Relaxed structures: amorphous Si62Ta38 oxynitride with 40% N

A learned potential made each cell by melting and quenching, and set its density. DFT then relaxed only the atoms.

A cell of the glass (N21O32Si18Ta11), relaxed in r2SCAN:
82
Lattice="10.4467 0 0 0 10.4467 0 0 0 10.4467" pbc="T T T"
Si 3.242 2.881 0.05
N 8.772 6.433 0.174
O 9.286 0.556 0.322
N 1.551 10.209 0.487
N 6.407 9.59 0.579
O 0.811 7.284 0.694
N 5.774 6.715 0.962
Si 0.204 0.554 1.157
O 3.545 8.755 1.213
N 3.068 3.035 1.728
Ta 9.889 5.91 1.675
O 0.499 2.012 1.758
O 0.835 4.603 1.779
Ta 1.647 8.563 1.802
Ta 5.641 8.406 1.903
Si 1.466 3.198 2.335
O 0.094 9.901 2.423
O 5.786 2.183 2.588
O 8.774 4.895 2.78
Si 4.221 2.55 2.983
O 10.027 7.29 2.964
O 7.151 8.131 3.025
N 8.369 1.049 3.339
O 3.535 1.228 3.608
N 2.268 8.157 3.56
Si 6.998 1.985 3.708
N 4.975 9.413 3.689
O 1.441 3.068 3.954
O 4.253 3.828 3.967
Ta 9.746 0.217 4.195
N 5.48 6.373 4.161
O 1.389 0.383 4.401
Si 8.339 4.77 4.385
Si 6.764 7.33 4.443
N 7.218 3.505 4.521
Ta 3.255 9.852 4.458
Si 9.673 7.346 4.6
Si 4.537 5.204 4.83
N 8.225 6.452 4.843
Si 2.154 7.193 5.048
O 9.424 8.929 4.985
N 6.398 1.206 5.141
Si 1.386 1.897 5.099
O 3.024 5.825 5.132
Si 5.767 10.039 5.164
O 9.572 4.282 5.336
O 0.576 6.775 5.26
N 10.173 1.677 5.591
N 6.704 8.637 5.703
N 4.321 10.365 6.014
N 2.609 8.453 6.062
O 2.569 2.016 6.187
O 5.258 4.494 6.184
Ta 6.306 2.898 6.272
Si 9.574 3.069 6.419
Si 3.625 1.068 7.054
N 8.052 3.011 7.304
Ta 7.576 8.357 7.449
O 0.331 3.398 7.484
O 9.063 7.069 7.531
N 4.98 1.999 7.608
Si 2.515 8.833 7.693
N 2.679 0.088 8.118
O 7.148 10.079 8.062
O 1.054 8.254 8.295
O 6.445 7.313 8.479
O 3.504 8.377 8.941
Si 7.959 3.162 9.047
Si 0.455 3.849 9.027
O 0.44 5.476 9.099
Ta 10.124 7.278 9.088
Si 5.27 2.212 9.29
O 8.857 8.813 9.293
O 7.07 4.492 9.384
N 6.944 1.897 9.671
O 1.797 3.213 9.746
O 9.472 3.304 9.68
O 4.532 3.638 9.809
Ta 7.66 10.431 9.936
Ta 6.916 6.27 10.042
Ta 3.232 10.038 10
N 4.067 1.318 10.187

A cell of the glass (N21O32Si18Ta11), relaxed in r2SCAN:
82
Lattice="10.4467 0 0 0 10.4467 0 0 0 10.4467" pbc="T T T"
O 3.521 4.184 0.138
N 2.752 1.243 0.188
Si 1.124 7.595 0.438
Ta 4.484 5.74 0.621
Ta 4.048 2.385 0.677
O 6.173 4.996 0.794
N 1.826 9.104 0.83
O 7.382 2.787 1.017
Si 8.889 8.633 0.975
Ta 8.797 1.498 1.142
Si 7.643 4.391 1.079
O 5.656 8.645 1.221
N 8.014 10.167 1.156
O 7.933 7.352 1.385
O 0.176 0.871 1.496
O 1.115 6.555 1.719
N 5.142 0.979 2.051
N 4.143 5.935 2.408
N 9.907 8.496 2.351
Ta 0.808 9.924 2.5
Ta 6.154 9.875 2.517
N 8.304 4.785 2.678
N 3.579 3.126 2.834
N 8.701 2.017 3.119
Ta 8.723 6.815 3.1
Si 1.333 6.549 3.336
N 2.513 0.068 3.514
Ta 3.928 1.406 3.525
Si 3.586 4.756 3.488
O 4.753 9.099 3.738
O 2.054 5.209 3.822
O 2.127 7.94 3.809
Si 8.561 3.538 3.896
O 7.437 10.242 3.905
O 10.207 0.012 4.055
O 10.336 6.526 4.072
Si 8.766 0.698 4.218
Si 3.191 9.101 4.246
N 7.514 7.365 4.41
O 9.914 3.732 4.83
O 4.273 4.698 4.996
O 4.784 1.082 5.161
O 7.444 3.351 5.166
N 8.762 1.125 5.898
N 3.265 9.315 6.008
Ta 6.86 7.627 6.15
Si 4.638 10.359 6.335
Si 10.429 3.583 6.37
N 6.041 9.384 6.417
Si 7.912 2.549 6.545
Si 4.623 4.974 6.549
O 0.595 9.854 6.462
O 1.043 4.751 6.624
O 5.822 6.083 6.619
O 0.674 2.085 6.695
Si 10.167 0.763 6.835
Si 1.948 9.125 7.088
O 4.945 3.573 7.298
N 8.342 8.101 7.293
N 1.141 7.613 7.416
N 9.043 3.538 7.466
O 3.412 5.622 7.459
O 4.327 0.897 7.602
N 6.837 1.707 7.559
Ta 7.397 10.189 7.786
Si 5.284 2.167 8.037
Ta 1.657 5.85 8.094
N 9.417 0.038 8.248
Ta 9.944 8.608 8.198
O 1.928 9.835 8.577
O 0.379 4.742 9.079
Si 9.463 3.831 9.19
N 6.657 9.438 9.243
O 5.222 2.292 9.64
O 2.064 6.716 9.844
O 5.001 7.114 9.774
O 4.097 9.544 9.768
O 9.579 2.425 10.018
N 9.98 8.078 10.107
Si 5.395 8.661 10.055
Si 2.616 10.071 10.1
O 8.495 4.746 10.165

A cell of the glass (N21O32Si18Ta11), relaxed in r2SCAN:
82
Lattice="10.4467 0 0 0 10.4467 0 0 0 10.4467" pbc="T T T"
Si 5.358 0.717 0.015
O 3.972 1.567 0.191
Si 8.217 1.607 0.34
O 6.567 1.815 0.371
N 0.954 2.608 0.545
O 1.981 8.385 0.49
O 7.561 7.997 0.63
Ta 2.869 3.008 0.823
O 9.985 8.642 0.985
Si 8.497 9.244 0.988
O 5.431 9.893 0.998
O 6.947 4.799 1.071
N 4.815 7.176 1.054
O 9.882 4.771 1.537
Si 0.899 8.204 1.684
N 8.594 2.202 1.913
Si 5.062 8.571 1.968
Ta 6.829 3.439 2.303
O 4.728 3.475 2.295
O 0.889 6.69 2.272
O 8.231 9.996 2.395
Ta 0.18 2.975 2.539
N 2.227 3.029 2.697
Si 10.076 5.824 2.874
O 1.22 9.134 2.944
O 3.822 9.213 2.878
O 6.223 8.331 3.135
Si 8.343 0.914 3.384
Si 3.645 3.52 3.55
N 8.946 6.902 3.518
N 7.422 4.453 3.707
N 10.069 1.458 3.793
N 6.838 1.69 3.839
N 0.157 4.505 3.871
Si 2.552 9.275 3.853
O 3.418 5.044 4.154
Ta 7.71 8.008 4.32
O 2.156 0.246 4.588
O 8.351 10.118 4.688
N 4.178 2.506 4.769
Si 0.706 0.948 5.046
O 2.712 8.081 4.964
Si 5.818 2.094 5.123
Ta 7.339 4.85 5.521
Ta 2.977 6.264 5.531
N 6.668 6.725 5.61
N 1.319 2.392 5.803
Ta 0.306 4.164 5.823
O 6.315 3.367 6.059
N 9.015 4.463 6.313
Si 8.805 9.962 6.281
O 5.31 1.062 6.385
N 8.41 8.342 6.36
N 0.031 10.428 6.353
Ta 3.14 2 6.455
N 1.452 5.604 6.469
O 5.844 9.035 6.878
O 3.941 5.884 6.992
Si 6.928 7.774 6.973
O 7.752 0.407 7.21
O 2.635 0.337 7.272
Si 6.151 0.076 7.408
Si 1.143 10.308 7.708
N 3.247 3.298 7.783
Ta 2.43 4.92 8.317
O 1.323 8.842 8.361
O 6.808 7.341 8.496
N 0.65 3.805 8.57
O 0.632 0.899 8.849
O 5.606 0.328 8.906
O 3.2 6.969 9.16
Si 0.265 2.349 9.414
N 0.78 6.398 9.434
O 5.33 5.506 9.549
N 8.454 5.51 9.453
Si 1.761 7.743 9.461
O 9.078 2.468 9.69
Ta 10.127 5.012 9.943
Ta 6.935 6.367 10.17
O 8.455 0.049 10.38
N 3.048 4.73 10.414
Si 4.106 6.177 10.387

A cell of the glass (N21O30Si17Ta11), relaxed in r2SCAN:
79
Lattice="10.3156 0 0 0 10.3156 0 0 0 10.3156" pbc="T T T"
N 7.896 6.256 0.068
N 0.518 7.999 0.294
N 2.843 1.416 0.36
Si 4.843 3.996 0.442
N 8.887 2.33 0.624
Ta 9.416 7.159 1.132
O 5.765 7.599 1.094
O 6.195 3.449 1.157
N 6.02 0.447 1.4
O 3.641 4.12 1.508
O 8.368 8.684 1.671
Ta 7.11 1.972 1.84
Si 10.116 2.246 1.824
O 2.45 6.666 1.753
Ta 5.03 9.245 1.838
O 0.93 3.501 1.909
Si 2.427 0.918 1.951
N 0.727 0.86 2.274
O 3.307 9.901 2.365
Si 2.475 3.643 2.543
N 10.294 6.317 2.793
N 8.873 1.984 3.033
O 2.912 2.145 2.986
Si 7.713 8.532 3.149
Si 1.696 6.385 3.205
N 7.689 6.838 3.546
N 6.028 8.703 3.551
N 6.454 2.173 3.693
N 2.477 4.906 3.746
Si 9.088 6 4.017
O 5.009 6.118 4.026
Ta 10.024 0.466 4.06
O 8.691 9.451 4.072
Si 6.193 7.151 4.376
O 2.027 7.495 4.375
O 8.718 4.482 4.479
Si 3.918 5.111 4.717
Ta 8.176 2.674 4.801
O 1.255 9.933 4.773
Si 5.382 2.247 5.025
O 4.629 3.689 4.985
O 9.635 6.783 5.285
O 4.219 1.136 5.374
N 9.514 1.564 5.513
Si 1.768 8.622 5.54
O 6.506 7.234 5.989
O 3.583 5.856 6.116
N 6.672 2.073 6.194
O 3.131 9.135 6.363
Si 3.821 0.323 6.709
O 0.754 8.174 6.721
Si 10.134 6.814 6.801
N 0.748 5.512 7.233
O 7.73 9.236 7.218
O 2.759 3.472 7.409
Si 7.286 7.666 7.389
Ta 7.12 0.731 7.553
Ta 2.507 5.327 7.617
N 5.172 10.032 7.582
N 8.712 6.744 7.797
N 3.095 1.064 8.074
O 8.69 1.462 8.276
Ta 4.365 8.372 8.454
N 6.077 7.445 8.637
O 8.604 4.053 8.74
N 2.881 7.077 8.763
O 0.488 2.568 9.132
Ta 2.333 2.656 9.131
Si 8.865 5.608 9.13
O 6.355 1.283 9.199
Si 9.185 2.619 9.299
Ta 4.489 0.822 9.503
O 4.435 2.99 9.552
O 2.267 4.674 9.587
O 5.23 5.42 10.123
O 10.248 5.65 10.066
N 4.271 9.255 10.1
Si 6.27 6.669 10.201
Ta 1.76 6.568 10.276

A cell of the glass (N21O32Si18Ta11), relaxed in r2SCAN:
82
Lattice="10.4467 0 0 0 10.4467 0 0 0 10.4467" pbc="T T T"
N 5.673 0.253 0.009
Si 4.691 7.322 0.209
O 8.259 0.125 0.31
N 3.925 5.789 0.288
O 0.747 10.27 0.355
Si 7.028 1.156 0.707
O 6.256 7.183 0.652
Si 4.267 10.149 0.879
O 7.323 4.887 1.197
O 4.173 8.544 1.197
O 2.091 3.755 1.514
Si 0.649 6.714 1.568
Ta 0.291 3.465 1.808
O 4.692 3.307 1.92
Si 6.621 6.18 1.898
O 10.284 5.344 1.987
O 10.298 8.067 1.961
O 10.171 1.593 2.12
Ta 10.243 10.125 2.129
N 3.843 0.694 2.175
Ta 3.564 4.881 2.229
N 6.629 1.249 2.358
Si 5.017 1.911 2.63
N 2.197 6.636 2.573
O 5.209 5.852 2.675
O 7.576 6.918 2.971
O 1.428 9.932 3.034
Si 2.827 0.188 3.486
N 8.895 9.707 3.454
N 0.279 3.57 3.953
O 3.108 4.269 3.987
O 3.619 9.283 4.039
Si 6.819 1.234 4.125
Ta 8.676 7.968 4.12
O 5.314 1.935 4.241
Ta 2.948 7.556 4.18
N 2.488 1.441 4.506
O 8.003 2.213 4.572
O 10.224 7.017 4.701
Ta 1.953 3.082 5.027
O 6.773 0.045 5.242
Ta 9.353 3.356 5.231
O 4.269 6.767 5.245
O 1.849 7.936 5.673
N 8.64 5.012 5.948
N 7.918 8.118 5.926
O 1.557 5.461 6.084
Si 0.653 6.856 6.06
Si 6.934 9.398 6.433
N 0.056 2.606 6.517
O 5.321 8.982 6.814
N 2.78 3.234 6.884
Ta 4.728 6.985 7.143
Ta 8.294 6.187 7.28
N 6.341 6.307 7.363
Si 2.203 4.757 7.455
N 10.24 7.045 7.501
O 4.369 1.065 7.857
N 3.606 5.583 8.027
N 7.141 10.034 8.116
Si 3.223 2.211 8.167
Ta 0.21 2.467 8.459
N 0.914 4.414 8.483
O 9.436 0.986 8.636
Ta 5.208 10.017 8.648
N 1.794 1.34 8.692
O 1.409 8.894 8.739
Si 0.168 7.824 8.985
N 8.531 5.093 9.088
O 4.711 8.05 9.107
O 9.278 8.753 9.246
Si 8.543 10.187 9.157
O 3.711 3.212 9.374
O 5.907 4.536 9.386
Si 4.3 4.749 9.415
Si 1.714 10.286 9.547
Si 10.235 5.022 9.619
O 3.316 10.175 9.959
Si 7.332 4.254 10.113
N 0.416 6.597 10.224
O 7.297 2.591 10.395
N 10.149 3.436 10.391

A cell of the glass (N21O32Si18Ta11), relaxed in r2SCAN:
82
Lattice="10.4467 0 0 0 10.4467 0 0 0 10.4467" pbc="T T T"
O 7.904 5.411 0.189
Ta 5.602 2.224 0.381
O 0.014 5.907 0.367
Si 1.396 6.722 0.436
Si 6.403 5.16 0.629
Si 5.678 8.071 0.589
N 9.302 9.67 0.706
N 1.934 0.304 0.757
O 5.54 6.49 0.779
O 1.123 8.238 0.95
O 7.082 8.694 1.198
Si 0.523 9.755 1.19
O 2.319 5.999 1.595
O 4.441 8.479 1.625
O 6.558 4.606 2.141
Si 8.261 9.367 2.11
N 5.567 2.217 2.369
Si 2.196 0.672 2.473
N 0.567 0.066 2.788
N 7.744 0.277 3.002
O 2.244 2.229 3.039
O 8.943 8.229 3.093
N 3.636 0.048 3.153
Si 4.046 8.836 3.228
O 0.291 6.182 3.392
Ta 2.364 5.967 3.472
Ta 5.694 0.663 3.635
N 9.736 3.022 3.568
O 3.899 4.624 3.596
Ta 9.482 1.107 3.695
Ta 5.874 3.908 3.753
N 2.803 7.801 4.123
N 5.491 9.023 4.093
Si 9.678 7.246 4.151
Ta 2.91 3.041 4.585
Ta 10.086 4.484 4.644
N 1.671 4.595 4.716
O 7.186 2.972 4.85
O 6.115 5.514 4.812
N 4.813 2.49 4.96
N 8.708 6.1 4.962
O 0.251 7.975 5.168
N 6.346 0.474 5.549
N 9.665 0.692 5.474
Si 1.776 8.352 5.611
Si 5.935 9.241 5.734
Si 7.206 6.261 5.821
Si 6.252 2.117 5.993
O 1.606 9.85 6.142
O 2.309 2.261 6.222
O 9.984 3.846 6.367
N 6.776 7.838 6.428
O 2.261 7.41 6.87
O 4.886 9.183 7.027
Ta 0.034 0.279 7.163
O 6.95 5.404 7.238
O 3.771 4.054 7.323
N 6.478 2.65 7.595
Si 2.66 2.885 7.717
Si 5.658 7.927 7.838
Si 10.117 3.441 7.944
N 9.387 1.921 8.134
Ta 5.437 4.583 8.083
N 4.596 6.584 8.102
O 9.59 9.41 8.081
O 1.275 3.477 8.29
Si 3.035 7.329 8.313
O 1.484 0.616 8.437
O 7.448 0.127 8.554
Si 7.7 1.757 8.6
O 9.447 4.679 8.724
O 3.496 2.016 8.794
O 3.166 8.843 9.009
O 8.895 7.306 9.234
O 2.121 6.58 9.441
N 6.242 8.372 9.408
Ta 2.971 0.22 9.538
Ta 8.211 9.087 9.499
Si 9.2 5.828 9.806
N 5.509 4.167 9.979
N 7.299 2.041 10.255
O 4.68 0.588 10.42
